Relaxed point defects in Hf3ZrO8 (P1)

Each is one defect in a periodic cell, named by the atoms that it adds and removes. Nearby atoms may have rearranged, and its site needn't be the most stable one. Unless it was free, the lattice is the bulk crystal's, which may come from another functional.

As in place of one Zr atom (AsHf24O64Zr7, charge +1), relaxed in HSE06:
96
Lattice="-0.0023 -0.0165 10.5124 10.0809 -0.0064 5.2557 -0.0294 10.1297 5.2562" pbc="T T T"
O 1.297 0.629 1.83
Hf 0.025 2.53 2.287
O 1.652 3.272 3.184
O 3.73 1.214 3.283
O 1.725 0.565 4.35
O 6.672 0.783 4.37
O 1.646 5.799 4.373
Hf 2.68 2.486 4.845
Hf -0.01 5.024 5.246
Hf 5.01 5.07 5.269
O 1.03 3.237 5.766
O 6.112 3.346 5.819
O 0.967 8.289 5.816
O 3.798 1.275 6.098
O 8.896 1.236 6.272
O 3.661 6.438 6.3
O 3.684 3.823 6.481
O 3.565 9.133 6.756
O 1.031 0.757 6.943
O 6.125 0.768 6.975
O 0.985 5.798 6.992
O 5.99 5.85 7.015
Hf 0.011 2.513 7.527
Hf 5.047 2.536 7.484
Hf 4.979 7.664 7.576
Zr 7.667 5.038 7.856
Zr 2.678 5.081 7.875
As 2.539 9.977 8.089
O 6.708 3.237 8.436
O 1.663 3.29 8.405
O 1.656 8.404 8.418
O 6.63 8.367 8.509
O 4.015 1.247 8.728
O 9.145 1.234 8.914
O 9.05 6.315 8.904
O 4.02 6.389 8.949
O 4.062 3.815 9.118
O 9.088 3.766 9.125
O 3.889 8.951 9.212
O 1.668 0.745 9.624
O 6.734 0.757 9.626
O 6.7 5.804 9.634
O 1.626 5.857 9.619
Hf 2.694 2.536 10.115
Hf 7.73 2.528 10.169
Hf 2.654 7.568 10.246
Hf 7.718 7.558 10.174
Hf 5.071 0.005 10.477
Hf -0.017 5.031 10.509
Hf 5.033 5.063 10.517
Hf 5.106 10.038 10.565
O 1.046 3.264 11.076
O 6.125 3.353 11.089
O 0.991 8.331 11.089
O 6.058 8.31 11.121
O 3.959 1.467 11.219
O 8.737 1.25 11.522
O 8.725 6.311 11.526
O 3.671 6.342 11.556
O 3.697 3.834 11.751
O 8.768 3.776 11.761
O 3.709 8.84 11.837
O 8.713 8.825 11.785
O 6.077 0.737 12.244
O 0.985 5.802 12.245
O 6.022 5.821 12.269
Hf 5.017 2.487 12.712
Hf 10.025 7.539 12.798
Hf 5.02 7.553 12.862
Zr 7.717 -0.004 13.135
Zr 2.659 5.024 13.117
Zr 7.677 4.998 13.127
Zr 2.627 10.09 13.117
Zr 7.728 10.11 13.15
O 6.727 3.21 13.693
O 1.605 8.309 13.706
O 6.654 8.352 13.749
O 9.084 1.242 14.153
O 4.01 6.281 14.19
O 9.028 6.302 14.166
O 4.074 3.696 14.397
O 9.087 3.766 14.41
O 9.051 8.811 14.418
O 3.969 8.827 14.497
O 6.661 5.807 14.888
Hf 7.743 2.504 15.419
Hf 2.595 7.544 15.419
Hf 7.66 7.555 15.442
Hf 0.037 10.045 15.754
Hf 10.019 10.075 15.776
O 5.972 8.327 16.371
O 8.702 6.298 16.778
O 8.754 3.752 17.027
O 8.689 8.83 17.026
Hf 10.032 7.547 18.053
O 9.059 8.83 19.674

As in place of one Zr atom (AsHf24O64Zr7, atomic moments summing to 0.9 μB), loosely relaxed in HSE06:
96
Lattice="-0.0023 -0.0165 10.5124 10.0809 -0.0064 5.2557 -0.0294 10.1297 5.2562" pbc="T T T"
O 1.034 0.586 1.828
Hf 0.005 2.549 2.307
O 1.701 3.219 3.183
O 4.212 1.375 3.805
O 1.751 0.612 4.32
O 6.795 0.697 4.425
O 1.666 5.806 4.386
Hf 2.771 2.536 4.889
Hf 5.032 0.028 5.231
Hf 0.011 5.04 5.251
Hf 5.03 5.09 5.276
O 1.048 3.253 5.79
O 6.09 3.313 5.819
O 0.958 8.293 5.794
O 3.679 1.274 6.305
O 8.835 1.265 6.288
O 3.662 6.364 6.291
O 3.708 3.806 6.497
O 1.009 0.734 6.954
O 6.066 0.769 6.982
O 0.975 5.8 7.005
O 6.014 5.84 7.013
Hf 0.022 2.519 7.525
Hf 5.048 2.534 7.533
Hf 4.975 7.648 7.538
Zr 2.696 0.007 7.876
Zr 7.727 0.002 7.884
Zr 2.67 5.068 7.88
Zr 7.692 5.062 7.864
As 2.343 9.946 8.026
O 6.726 3.243 8.442
O 1.679 3.261 8.432
O 6.676 8.323 8.436
O 1.611 8.369 8.409
O 4.044 1.28 8.875
O 9.126 1.251 8.933
O 9.064 6.323 8.896
O 4.019 6.359 8.926
O 4.062 3.811 9.143
O 9.106 3.776 9.134
O 3.975 8.873 9.15
O 6.723 0.749 9.639
O 1.646 5.836 9.63
O 6.705 5.794 9.639
O 1.685 0.728 9.661
Hf 2.718 2.534 10.172
Hf 7.728 2.526 10.176
Hf 2.703 7.578 10.219
Hf 7.68 7.588 10.151
Hf 5.025 0.009 10.523
Hf -0.008 5.036 10.512
Hf 5.045 5.055 10.535
O 1.035 3.248 11.088
O 6.117 3.333 11.094
O 1.005 8.327 11.054
O 6.023 8.329 11.054
O 3.837 1.391 11.418
O 8.73 1.256 11.535
O 8.711 6.319 11.51
O 3.678 6.349 11.551
O 8.68 8.845 11.746
O 3.701 3.829 11.77
O 8.768 3.781 11.765
O 3.676 8.871 11.762
O 6.06 0.723 12.272
O 0.984 5.787 12.257
O 6.023 5.825 12.273
Hf 9.973 7.542 12.746
Hf 5.01 2.477 12.799
Hf -0.017 7.564 12.791
Hf 5.026 7.612 12.798
Zr 7.725 -0.013 13.145
Zr 7.68 5.004 13.13
Zr 2.684 5.065 13.148
O 6.728 3.204 13.705
O 1.645 8.315 13.691
O 6.693 8.332 13.698
O 9.12 1.247 14.162
O 9.041 6.306 14.151
O 4.028 6.365 14.184
O 4.036 3.848 14.403
O 9.089 3.768 14.414
O 9.063 8.832 14.389
O 4.024 8.878 14.39
O 6.69 5.796 14.894
Hf 7.739 2.493 15.432
Hf 2.669 7.607 15.427
Hf 7.683 7.569 15.419
Hf -0.012 10.066 15.737
Hf 10.016 10.083 15.791
O 6.019 8.332 16.329
O 8.72 6.317 16.767
O 8.75 3.774 17.033
O 8.723 8.844 17.006
O 3.609 8.891 17.001
O 9.068 8.826 19.645

As in place of one Zr atom (AsHf24O64Zr7, charge -1), loosely relaxed in HSE06:
96
Lattice="-0.0023 -0.0165 10.5124 10.0809 -0.0064 5.2557 -0.0294 10.1297 5.2562" pbc="T T T"
O 0.887 0.631 1.836
O 1.685 3.227 3.177
O 4.25 1.413 3.856
O 1.679 0.704 4.361
O 6.795 0.685 4.418
O 1.667 5.804 4.384
Hf 2.756 2.537 4.893
Hf 5.024 0.017 5.217
Hf -0.028 10.105 5.244
Hf 0.013 5.047 5.252
Hf 5.037 5.076 5.27
O 1.045 3.274 5.808
O 6.081 3.299 5.813
O 0.981 8.317 5.799
O 3.654 1.264 6.313
O 8.755 1.28 6.278
O 3.661 6.314 6.285
O 3.714 3.788 6.501
O 0.985 0.735 6.989
O 6.042 0.753 6.99
O 0.978 5.814 7.004
O 6.023 5.827 7.004
Hf 0.011 2.523 7.529
Hf 5.04 2.518 7.535
Hf 4.977 7.647 7.525
Hf 10.066 2.539 7.558
Zr 2.69 0.002 7.866
Zr 7.716 0 7.879
Zr 2.668 5.057 7.871
Zr 7.695 5.067 7.867
As 2.3 10.077 7.999
O 6.717 3.247 8.435
O 1.672 3.253 8.435
O 6.709 8.301 8.426
O 1.598 8.413 8.439
O 4.027 1.276 8.874
O 9.082 1.266 8.933
O 4.015 6.327 8.903
O 9.073 6.325 8.898
O 4.057 3.798 9.144
O 9.092 3.784 9.142
O 4.092 8.795 9.182
O 6.71 0.748 9.632
O 1.649 5.832 9.625
O 6.706 5.795 9.641
O 1.686 0.719 9.677
Hf 2.712 2.526 10.172
Hf 7.717 2.522 10.17
Hf 2.715 7.602 10.173
Hf 7.692 7.591 10.152
Hf -0.001 5.039 10.505
Hf 5.037 5.053 10.528
O 1.021 3.244 11.078
O 6.102 3.327 11.085
O 1.025 8.344 11.067
O 6.062 8.332 11.078
O 3.847 1.388 11.407
O 8.723 1.26 11.535
O 8.718 6.324 11.513
O 3.681 6.355 11.537
O 3.677 8.871 11.744
O 3.691 3.827 11.768
O 8.759 3.785 11.764
O 8.698 8.849 11.753
O 6.057 0.72 12.277
O 0.985 5.785 12.252
O 6.021 5.813 12.27
Hf 5.005 2.471 12.801
Hf 0.001 7.57 12.792
Hf 5.031 7.617 12.78
Hf 10.014 7.569 12.758
Zr 7.688 5.021 13.126
Zr 2.684 5.071 13.149
O 6.721 3.213 13.693
O 1.662 8.305 13.694
O 6.707 8.314 13.694
O 9.06 6.311 14.147
O 9.112 1.252 14.165
O 4.039 6.368 14.181
O 4.049 8.879 14.335
O 9.086 3.773 14.407
O 4.023 3.858 14.398
O 9.063 8.846 14.399
O 6.705 5.786 14.896
Hf 7.727 2.496 15.42
Hf 2.704 7.614 15.431
Hf 7.708 7.57 15.419
Hf 4.99 10.107 15.781
Hf 10.022 10.096 15.79
O 6.1 8.344 16.338
O 8.732 6.319 16.769
O 3.714 8.788 16.879
O 8.742 3.785 17.027
O 8.747 8.845 17.021
Zr 7.69 10.102 18.4
O 9.081 8.828 19.651

Ta in place of one Hf atom (Hf23O64TaZr8, charge -1, atomic moments summing to 1.6 μB), loosely relaxed in r2SCAN:
96
Lattice="-0.0023 -0.0165 10.5124 10.0809 -0.0064 5.2557 -0.0294 10.1297 5.2562" pbc="T T T"
O 0.983 0.757 1.748
Zr 2.686 0.029 2.648
O 1.643 3.284 3.157
O 4.148 1.225 3.713
O 6.759 0.697 4.417
O 1.683 0.761 4.389
O 1.616 5.88 4.388
Ta 2.716 2.534 4.857
Hf 5.005 5.053 5.243
Hf 0.005 0.001 5.256
Hf 5.03 0.005 5.261
Hf -0.004 5.045 5.251
O 1.01 3.281 5.813
O 6.069 3.269 5.801
O 1 8.362 5.817
O 3.66 1.266 6.321
O 8.717 1.277 6.29
O 3.652 6.354 6.278
O 3.698 3.809 6.476
O 0.964 0.712 7.017
O 6.017 0.728 7.014
O 0.962 5.808 7.014
O 5.993 5.796 7.001
Hf 0.013 2.532 7.516
Hf 5.018 2.533 7.52
Hf 10.064 2.539 7.54
Hf -0.021 7.604 7.538
Hf 5.01 7.604 7.537
Zr 2.669 5.057 7.85
Zr 2.689 0.018 7.87
Zr 7.719 -0.003 7.874
Zr 7.692 5.066 7.865
O 1.69 3.218 8.43
O 6.713 3.218 8.425
O 1.656 8.309 8.439
O 6.707 8.29 8.422
O 9.1 1.266 8.928
O 4.039 6.328 8.921
O 9.061 6.335 8.91
O 4.073 1.273 8.95
O 4.058 3.793 9.119
O 9.072 3.794 9.129
O 4.042 8.838 9.14
O 1.67 5.783 9.643
O 6.698 5.782 9.65
O 1.695 0.717 9.66
O 6.73 0.705 9.655
Hf 2.686 2.536 10.172
Hf 7.72 2.525 10.166
Hf 2.668 7.587 10.169
Hf 7.707 7.591 10.162
Hf 0.002 -0.002 10.514
Hf 5.038 -0.012 10.518
Hf -0.014 5.059 10.509
Hf 5.011 5.056 10.51
O 1.004 3.264 11.053
O 6.052 3.262 11.06
O 0.998 8.335 11.056
O 6.04 8.318 11.065
O 8.716 1.263 11.535
O 3.67 6.339 11.54
O 8.704 6.332 11.531
O 3.684 1.274 11.556
O 3.669 3.788 11.719
O 8.718 3.784 11.741
O 3.671 8.853 11.75
O 8.708 8.858 11.75
O 0.964 5.804 12.25
O 6.029 0.707 12.264
O 6 5.777 12.27
Hf 5.027 2.524 12.791
Hf -0.017 7.587 12.799
Hf 5.011 7.583 12.793
Zr 7.729 -0.009 13.137
Zr 7.707 5.048 13.128
Zr 2.647 5.03 13.175
O 6.755 3.189 13.665
O 1.665 8.31 13.678
O 6.704 8.281 13.68
O 9.115 1.261 14.187
O 4.036 6.323 14.205
O 9.08 6.331 14.178
O 4.145 3.757 14.304
O 9.104 3.788 14.382
O 4.045 8.855 14.384
O 9.074 8.853 14.392
O 6.707 5.767 14.907
Hf 7.729 2.515 15.413
Hf 2.659 7.61 15.423
Hf 7.705 7.583 15.421
O 6.034 8.316 16.313
O 8.698 6.328 16.786
O 8.72 3.785 16.998
O 8.71 8.846 17.006
O 3.669 8.86 17.006
O 9.083 8.84 19.653

Ta in place of one Hf atom (Hf23O64TaZr8, atomic moments summing to 0.8 μB), loosely relaxed in r2SCAN:
96
Lattice="-0.0023 -0.0165 10.5124 10.0809 -0.0064 5.2557 -0.0294 10.1297 5.2562" pbc="T T T"
Hf 0 0.008 0.004
O 0.981 0.744 1.768
Zr 2.695 0.017 2.62
O 1.664 3.255 3.189
O 4.109 1.254 3.696
O 6.743 0.717 4.406
O 1.714 0.772 4.418
O 1.664 5.812 4.392
Ta 2.681 2.518 4.888
Hf -0.009 5.063 5.247
Hf 5.038 0.001 5.256
O 1.035 3.291 5.805
O 6.048 3.272 5.802
O 1 8.349 5.81
O 3.646 1.256 6.287
O 8.72 1.281 6.288
O 3.664 6.345 6.279
O 3.661 3.785 6.472
O 0.963 0.716 7.018
O 6.009 0.732 7.011
O 0.966 5.812 7.009
O 5.994 5.79 7.006
Hf 0 2.529 7.534
Hf 5.018 2.533 7.525
Hf 10.065 2.542 7.541
Hf -0.023 7.608 7.54
Hf 5.018 7.601 7.538
Zr 2.678 -0.001 7.874
Zr 7.717 0.002 7.873
Zr 2.663 5.063 7.862
Zr 7.7 5.069 7.871
O 1.673 3.228 8.436
O 6.71 3.221 8.424
O 1.655 8.324 8.439
O 6.709 8.294 8.423
O 4.057 1.268 8.93
O 9.105 1.268 8.931
O 4.038 6.336 8.924
O 9.08 6.341 8.924
O 4.052 3.792 9.123
O 9.082 3.797 9.126
O 4.038 8.854 9.132
O 1.664 5.79 9.647
O 6.707 5.785 9.65
O 1.682 0.72 9.66
O 6.727 0.712 9.654
Hf 2.68 2.531 10.167
Hf 7.72 2.529 10.163
Hf 2.668 7.596 10.167
Hf 7.71 7.597 10.166
Hf 5.038 -0.013 10.508
Hf 10.075 -0.005 10.514
Hf 5.021 5.058 10.507
O 1.015 3.271 11.072
O 6.054 3.262 11.064
O 1 8.342 11.062
O 6.04 8.328 11.061
O 3.678 1.271 11.545
O 8.715 1.268 11.535
O 3.66 6.335 11.535
O 8.702 6.335 11.537
O 3.684 3.789 11.744
O 8.733 3.786 11.745
O 3.67 8.852 11.749
O 8.709 8.861 11.75
O 6.017 0.722 12.267
O 0.952 5.794 12.262
O 6.002 5.787 12.262
Hf 5.03 2.523 12.792
Hf 5.017 7.591 12.792
Zr 7.721 -0.006 13.134
Zr 2.656 5.061 13.127
Zr 7.708 5.063 13.125
O 6.706 3.227 13.688
O 1.663 8.285 13.683
O 6.703 8.291 13.682
O 9.099 1.269 14.185
O 4.045 6.319 14.18
O 9.08 6.334 14.182
O 4.01 3.772 14.394
O 9.09 3.787 14.386
O 4.037 8.848 14.39
O 9.075 8.858 14.392
O 6.706 5.778 14.906
Hf 7.721 2.522 15.422
Hf 2.664 7.589 15.424
Hf 7.704 7.591 15.421
Hf 5.018 5.043 15.761
Hf 10.059 5.055 15.763
O 6.035 8.325 16.317
O 8.696 6.334 16.792
O 8.716 3.784 16.998
O 3.666 8.853 17.007
O 8.71 8.857 17
Hf 10.053 7.59 18.051
O 9.08 8.85 19.647

Ta in place of one Hf atom (Hf23O64TaZr8, charge -3), loosely relaxed in r2SCAN:
96
Lattice="-0.0023 -0.0165 10.5124 10.0809 -0.0064 5.2557 -0.0294 10.1297 5.2562" pbc="T T T"
O 0.864 0.461 1.786
Hf 0.229 2.299 2.493
O 1.7 3.442 3.383
O 4.008 1.342 3.727
O 6.715 0.716 4.399
O 1.668 5.906 4.417
Ta 2.171 2.051 4.792
Hf 0.021 0.014 5.179
Hf 4.979 0.064 5.227
Hf 0.012 5.065 5.235
Hf 5.001 5.047 5.271
O 0.944 8.284 5.744
O 6.065 3.26 5.795
O 1.041 3.354 5.872
O 8.708 1.241 6.267
O 3.63 1.332 6.295
O 3.66 6.404 6.279
O 3.812 3.941 6.623
O 1.027 0.815 6.934
O 5.97 0.732 6.998
O 0.926 5.759 7.025
O 6.051 5.839 7.012
Hf 4.998 2.575 7.525
Hf 5.019 7.619 7.509
Zr 7.727 5.021 7.849
Zr 2.697 0.064 7.864
Zr 2.657 5.103 7.886
Zr 2.638 10.118 7.923
O 1.73 8.091 8.321
O 6.69 3.239 8.439
O 6.734 8.282 8.394
O 1.667 3.231 8.466
O 8.963 1.195 8.902
O 4.04 1.321 8.943
O 9.069 6.305 8.916
O 4.049 6.358 8.932
O 4.145 8.863 9.055
O 9.091 3.742 9.178
O 4.043 3.817 9.181
O 6.676 0.725 9.645
O 1.676 0.712 9.672
O 1.692 5.73 9.717
O 6.694 5.78 9.665
O 1.995 10.072 9.908
Hf 7.682 7.582 10.147
Hf 2.633 7.688 10.142
Hf 7.697 2.526 10.173
Hf 2.68 2.567 10.192
Hf 5.012 0.035 10.525
Hf 4.991 5.1 10.514
Hf 0.009 5.009 10.592
O 6.031 8.352 11.047
O 6.038 3.291 11.086
O 0.898 8.162 11.052
O 1.02 3.166 11.189
O 8.699 6.325 11.52
O 3.663 6.408 11.537
O 3.664 1.324 11.559
O 8.694 1.291 11.552
O 3.639 3.835 11.741
O 8.661 8.83 11.703
O 3.669 8.904 11.731
O 8.715 3.803 11.758
O 5.987 0.724 12.29
O 0.959 5.744 12.325
O 5.998 5.819 12.278
Hf 4.998 2.588 12.838
Hf 10.053 2.561 12.786
Hf 5.007 7.637 12.77
Hf 10.042 7.573 12.762
Zr 7.705 0.006 13.113
Zr 7.693 5.054 13.144
Zr 7.646 10.109 13.072
Zr 2.718 5.108 13.21
O 1.662 8.353 13.645
O 6.796 3.174 13.665
O 6.711 8.274 13.676
O 9.11 1.245 14.167
O 4.273 3.949 14.23
O 9.073 6.314 14.175
O 4.034 6.439 14.205
O 9.103 8.825 14.332
O 4.055 8.929 14.346
O 9.137 3.776 14.403
O 6.716 5.774 14.923
Hf 7.73 7.584 15.417
Hf 2.678 7.662 15.415
Hf 7.761 2.527 15.455
O 6.048 8.352 16.295
O 8.721 6.334 16.792
O 3.666 8.89 16.936
O 8.679 3.789 16.978
O 8.704 8.878 16.984
Hf 10.054 7.572 18.045
O 9.064 8.826 19.619
Hf 10.014 10.084 20.992

Ta in place of one Hf atom (Hf23O64TaZr8, charge -2, atomic moments summing to 0.8 μB), loosely relaxed in r2SCAN:
96
Lattice="-0.0023 -0.0165 10.5124 10.0809 -0.0064 5.2557 -0.0294 10.1297 5.2562" pbc="T T T"
O 0.976 0.785 1.735
Zr 2.728 0.117 2.679
O 1.515 3.453 3.2
O 4.314 1.194 3.804
O 1.668 0.725 4.424
O 6.82 0.656 4.447
O 1.623 5.924 4.402
Ta 2.711 2.465 4.726
Hf 0.026 5.008 5.223
Hf 5.002 5.057 5.248
O 1.028 3.245 5.789
O 6.072 3.268 5.799
O 1 8.366 5.818
O 3.648 1.282 6.315
O 8.706 1.275 6.299
O 3.648 6.368 6.281
O 3.721 3.836 6.478
O 0.952 0.699 7.028
O 6.018 0.725 7.025
O 0.961 5.783 7.009
O 5.987 5.802 6.999
Hf 0.021 2.522 7.506
Hf 5.001 2.537 7.51
Hf 10.057 2.54 7.537
Hf -0.004 7.591 7.535
Hf 4.998 7.621 7.538
Zr 2.677 5.053 7.844
Zr 2.693 0.029 7.861
Zr 7.731 -0.004 7.875
Zr 7.678 5.06 7.866
O 1.696 3.209 8.424
O 6.69 3.215 8.429
O 1.635 8.305 8.448
O 6.71 8.279 8.423
O 4.074 1.278 8.939
O 9.103 1.267 8.932
O 4.037 6.326 8.916
O 9.062 6.322 8.893
O 4.049 3.792 9.123
O 9.018 3.79 9.14
O 4.045 8.83 9.14
O 1.665 5.779 9.638
O 1.704 0.709 9.661
O 6.74 0.703 9.653
O 6.689 5.779 9.651
Hf 2.655 7.596 10.146
Hf 2.681 2.535 10.181
Hf 7.696 2.524 10.18
Hf 7.723 7.576 10.16
Hf 0.009 0.004 10.528
Hf 5.05 -0.014 10.513
Hf 5 5.056 10.516
Hf 5.025 10.113 10.544
O 0.991 3.262 11.042
O 6.034 3.27 11.072
O 0.992 8.331 11.062
O 6.055 8.292 11.074
O 3.727 1.277 11.521
O 8.711 1.26 11.539
O 8.715 6.31 11.509
O 3.671 6.353 11.537
O 3.626 3.803 11.713
O 8.728 3.77 11.742
O 3.674 8.857 11.748
O 8.713 8.848 11.754
O 0.963 5.828 12.232
O 6.044 0.696 12.263
O 5.995 5.771 12.276
Hf 4.958 2.507 12.808
Hf -0.015 7.593 12.8
Hf 5.012 7.583 12.793
Zr 7.729 -0.01 13.148
Zr 7.702 5.026 13.121
Zr 2.638 5.07 13.178
O 6.741 3.18 13.67
O 1.672 8.317 13.675
O 6.702 8.281 13.682
O 9.133 1.263 14.19
O 4.046 6.339 14.217
O 9.075 6.322 14.17
O 4.129 3.78 14.293
O 9.101 3.784 14.38
O 9.067 8.846 14.395
O 4.055 8.867 14.369
O 6.709 5.76 14.905
Hf 7.722 2.506 15.402
Hf 2.672 7.645 15.434
Hf 7.703 7.574 15.418
Hf 10.063 5.053 15.761
Hf 10.042 10.113 15.772
O 6.037 8.305 16.309
O 8.693 6.322 16.78
O 8.715 3.784 17.001
O 8.705 8.839 17.01
O 3.681 8.878 16.99
O 9.095 8.831 19.657

Ta in place of one Hf atom (Hf47O128TaZr16, charge +1), relaxed in r2SCAN:
192
Lattice="10.0538 10.1398 -0.0004 -10.1103 10.1361 0.0004 10.0798 -0.0146 10.5119" pbc="T T T"
Hf -0.029 10.137 0.001
O -4.041 8.342 0.543
O 6.042 8.343 0.547
O -4.054 13.407 0.543
O 0.988 13.411 0.542
O 6.028 13.416 0.544
O 0.975 18.484 0.548
O 1.029 3.279 0.574
O 0.999 8.34 0.552
O 3.663 6.348 1.033
O -1.369 6.351 1.029
O -6.428 11.416 1.022
O -1.39 11.418 1.028
O 3.655 11.422 1.017
O 8.702 11.427 1.03
O -1.4 16.491 1.026
O 3.641 16.493 1.024
O -1.354 3.8 1.234
O -6.414 8.875 1.232
O -1.37 8.872 1.235
O 3.673 8.871 1.234
O 8.712 8.875 1.231
O -1.385 13.943 1.235
O 3.658 13.943 1.226
O 3.694 3.803 1.256
O 0.979 0.727 1.766
O -4.074 5.8 1.751
O 0.966 5.791 1.766
O 6.008 5.801 1.752
O -4.097 10.869 1.755
O 0.95 10.866 1.756
O 5.994 10.87 1.751
O 0.94 15.946 1.751
Hf -0.013 2.53 2.276
Hf -5.059 7.608 2.275
Hf -0.019 7.61 2.282
Hf 5.025 7.607 2.279
Hf -5.062 12.665 2.262
Hf -0.032 12.677 2.28
Hf 5.01 12.678 2.276
Hf -0.048 17.752 2.28
Zr -2.372 5.074 2.612
Zr 2.668 5.083 2.608
Zr -7.421 10.144 2.6
Zr -2.382 10.145 2.616
Zr 2.656 10.142 2.615
Zr 7.695 10.143 2.616
Zr -2.397 15.219 2.615
Zr 2.644 15.215 2.614
O 1.722 3.177 3.2
O -3.373 8.302 3.171
O 1.673 8.291 3.171
O 6.712 8.301 3.169
O -3.408 13.382 3.179
O 1.656 13.372 3.169
O 6.708 13.368 3.167
O 1.633 18.471 3.182
O 4.035 1.302 3.673
O -0.989 6.342 3.678
O 4.053 6.322 3.668
O 9.088 6.35 3.67
O -1.013 11.417 3.673
O 4.034 11.412 3.667
O 9.081 11.411 3.673
O 4.02 16.492 3.671
O 4.004 3.771 3.931
O -1 8.868 3.871
O 4.044 8.858 3.873
O 9.086 8.872 3.878
O -1.017 13.938 3.873
O 4.035 13.939 3.872
O 9.1 13.933 3.871
O 4.013 19.021 3.868
O 1.673 5.777 4.391
O 6.713 5.793 4.4
O -3.392 10.866 4.391
O 1.659 10.856 4.396
O 6.704 10.861 4.398
O 11.761 10.939 4.43
O 1.645 15.938 4.394
O 6.691 15.928 4.394
Ta 2.687 2.545 4.902
Hf -2.373 7.608 4.909
Hf 2.673 7.599 4.909
Hf 7.715 7.608 4.91
Hf -2.384 12.678 4.91
Hf 2.66 12.673 4.908
Hf 7.706 12.672 4.906
Hf 2.647 17.746 4.911
Hf -0.027 5.09 5.236
Hf -5.066 10.129 5.245
Hf 5.012 10.132 5.249
Hf 5.038 5.074 5.262
Hf 10.069 5.069 5.251
Hf -0.03 10.132 5.252
Hf 10.05 10.137 5.256
Hf 5.001 15.207 5.254
O 6.045 3.275 5.806
O 0.997 8.327 5.798
O 6.04 8.333 5.804
O 11.09 8.355 5.806
O 0.986 13.406 5.804
O 6.044 13.413 5.807
O 11.15 13.361 5.761
O 6.009 18.483 5.8
O 13.699 11.449 6.222
O 3.665 6.335 6.284
O 8.707 6.349 6.285
O -1.398 11.412 6.281
O 3.654 11.414 6.28
O 8.698 11.414 6.281
O 3.64 16.49 6.285
O 8.678 16.482 6.275
O 3.642 3.77 6.456
O 8.723 3.797 6.488
O -1.374 8.863 6.489
O 3.666 8.862 6.485
O 8.715 8.873 6.483
O 13.755 8.885 6.49
O 3.661 13.937 6.49
O 8.757 13.931 6.48
O 5.99 0.728 7.007
O 0.962 5.774 6.993
O 5.997 5.785 7.011
O 11.048 5.799 7.01
O 0.946 10.859 7.009
O 5.991 10.86 7.008
O 11.022 10.853 7.021
O 5.983 15.936 7.011
Hf 5.036 2.536 7.533
Hf -0.022 7.597 7.533
Hf 5.016 7.602 7.536
Hf 10.06 7.603 7.536
Hf -0.037 12.667 7.535
Hf 5.009 12.669 7.535
Hf 4.991 17.741 7.539
Hf 10.044 12.65 7.561
Zr 2.662 5.072 7.875
Zr 7.713 5.068 7.873
Zr -2.394 10.136 7.869
Zr 2.652 10.135 7.868
Zr 7.689 10.132 7.871
Zr 12.721 10.124 7.879
Zr 2.64 15.206 7.875
Zr 7.686 15.198 7.866
O 6.718 3.22 8.422
O 1.666 8.287 8.422
O 6.709 8.29 8.424
O 11.751 8.293 8.432
O 1.651 13.36 8.432
O 6.705 13.357 8.42
O 11.731 13.363 8.412
O 6.679 18.433 8.425
O 9.096 1.265 8.925
O 4.043 6.336 8.925
O 9.09 6.336 8.927
O 14.13 6.338 8.93
O 4.03 11.405 8.923
O 9.075 11.408 8.925
O 14.101 11.405 8.901
O 9.059 16.47 8.921
O 9.096 3.79 9.132
O 4.04 8.858 9.126
O 9.082 8.86 9.13
O 14.119 8.86 9.132
O 4.029 13.926 9.137
O 9.072 13.923 9.13
O 14.11 13.932 9.111
O 9.053 18.998 9.126
O 16.776 10.855 9.647
O 6.689 15.914 9.649
O 11.725 15.919 9.643
O 6.716 5.78 9.651
O 11.755 5.779 9.66
O 1.657 10.85 9.655
O 6.701 10.849 9.653
O 11.735 10.853 9.653
Hf 7.725 2.526 10.165
Hf 2.67 7.595 10.164
Hf 7.714 7.594 10.166
Hf 12.753 7.593 10.172
Hf 2.657 12.661 10.164
Hf 7.701 12.665 10.167
Hf 12.74 12.665 10.16
Hf 7.684 17.731 10.163
Hf 5.025 5.057 10.504
Hf 10.066 5.055 10.509
Hf -0.031 10.12 10.505
Hf 5.012 10.122 10.498
Hf 15.092 10.125 10.506
Hf 5 15.196 10.509
Hf 10.038 15.195 10.509
